Relaxed surfaces of NbGaSi (Fdd2)

Miller indices refer to the conventional cell with roughly a = 4.9 Å, b = 8.8 Å, c = 8.4 Å. A slab's termination, or an adsorbate's site, needn't be the most stable one. Unless it was free, the lattice is the bulk crystal's, which may come from another functional.

A (110) slab with H added as an adsorbate (8 Ga, 1 H, 8 Nb and 8 Si atoms), relaxed in RPBE with the first 12 atoms held:
25
Lattice="5.1189 0 0 0 8.5607 0 0 0 21.3721" pbc="T T F"
Ga 2.575 0.655 5.994
Ga 4.662 2.58 5.952
Si 1.903 3.954 6.343
Si 5.097 5.814 6.269
Nb 2.545 6.469 6.294
Nb 0.033 8.434 6.29
Si 3.815 1.398 8.234
Nb 1.27 2.143 8.161
Nb 3.88 4.252 8.199
Si 1.408 7.855 8.409
Ga 1.311 5.118 8.54
Ga 3.942 7.173 8.466
Ga 0.06 0.827 10.346
Ga 2.579 2.879 10.395
Si 5.107 3.576 10.48
Si 2.708 5.671 10.585
Nb 0.126 6.42 10.722
Nb 2.619 8.544 10.653
Si 1.371 1.554 12.542
Si 4.524 8.178 12.542
Nb 3.935 2.159 12.585
Nb 1.338 4.184 12.623
Ga 3.923 4.921 12.903
Ga 1.909 6.887 12.854
H 0.315 5.01 13.992

A (110) slab with H added as an adsorbate (8 Ga, 1 H, 8 Nb and 8 Si atoms), relaxed in RPBE with the first 12 atoms held:
25
Lattice="5.1189 0 0 0 8.5607 0 0 0 21.3721" pbc="T T F"
Ga 2.575 0.655 5.994
Ga 4.662 2.58 5.952
Si 1.903 3.954 6.343
Si 5.097 5.814 6.269
Nb 2.545 6.469 6.294
Nb 0.033 8.434 6.29
Si 3.815 1.398 8.234
Nb 1.27 2.143 8.161
Nb 3.88 4.252 8.199
Si 1.408 7.855 8.409
Ga 1.311 5.118 8.54
Ga 3.942 7.173 8.466
Ga 0.044 0.826 10.334
Ga 2.572 2.898 10.399
Si 5.102 3.599 10.482
Si 2.706 5.654 10.623
Nb 0.13 6.463 10.715
Nb 2.608 8.528 10.654
Si 1.332 1.486 12.503
Nb 3.914 2.237 12.621
Nb 1.389 4.129 12.607
Si 4.481 8.23 12.575
Ga 4.044 5.059 12.908
Ga 1.921 6.878 12.884
H 2.834 3.42 13.706

A (110) slab with H added as an adsorbate (8 Ga, 1 H, 8 Nb and 8 Si atoms), relaxed in RPBE with the first 12 atoms held:
25
Lattice="5.1189 0 0 0 8.5607 0 0 0 21.3721" pbc="T T F"
Ga 2.575 0.655 5.994
Ga 4.662 2.58 5.952
Si 1.903 3.954 6.343
Si 5.097 5.814 6.269
Nb 2.545 6.469 6.294
Nb 0.033 8.434 6.29
Si 3.815 1.398 8.234
Nb 1.27 2.143 8.161
Nb 3.88 4.252 8.199
Si 1.408 7.855 8.409
Ga 1.311 5.118 8.54
Ga 3.942 7.173 8.466
Ga 0.047 0.825 10.365
Ga 2.586 2.893 10.417
Si 5.111 3.593 10.451
Si 2.7 5.672 10.593
Nb 2.598 8.554 10.644
Nb 0.128 6.423 10.723
Si 1.441 1.558 12.605
Nb 3.968 2.196 12.629
Nb 1.325 4.207 12.556
Si 4.424 8.17 12.566
Ga 1.912 6.92 12.844
Ga 3.899 4.959 12.853
H 2.616 1.466 13.837

A (110) slab (8 Ga, 8 Nb and 8 Si atoms), relaxed in RPBE with the first 12 atoms held:
24
Lattice="5.1189 0 0 0 8.5607 0 0 0 21.3721" pbc="T T F"
Ga 2.575 0.655 5.994
Ga 4.662 2.58 5.952
Si 1.903 3.954 6.343
Si 5.097 5.814 6.269
Nb 2.545 6.469 6.294
Nb 0.033 8.434 6.29
Si 3.815 1.398 8.234
Nb 1.27 2.143 8.161
Nb 3.88 4.252 8.199
Si 1.408 7.855 8.409
Ga 1.311 5.118 8.54
Ga 3.942 7.173 8.466
Ga 0.067 0.837 10.332
Ga 2.552 2.892 10.408
Si 5.088 3.577 10.467
Si 2.68 5.681 10.639
Nb 0.109 6.42 10.711
Nb 2.615 8.533 10.678
Si 4.594 8.23 12.529
Si 1.397 1.532 12.609
Nb 3.948 2.184 12.577
Nb 1.346 4.153 12.584
Ga 3.925 4.936 12.875
Ga 1.826 6.858 12.925
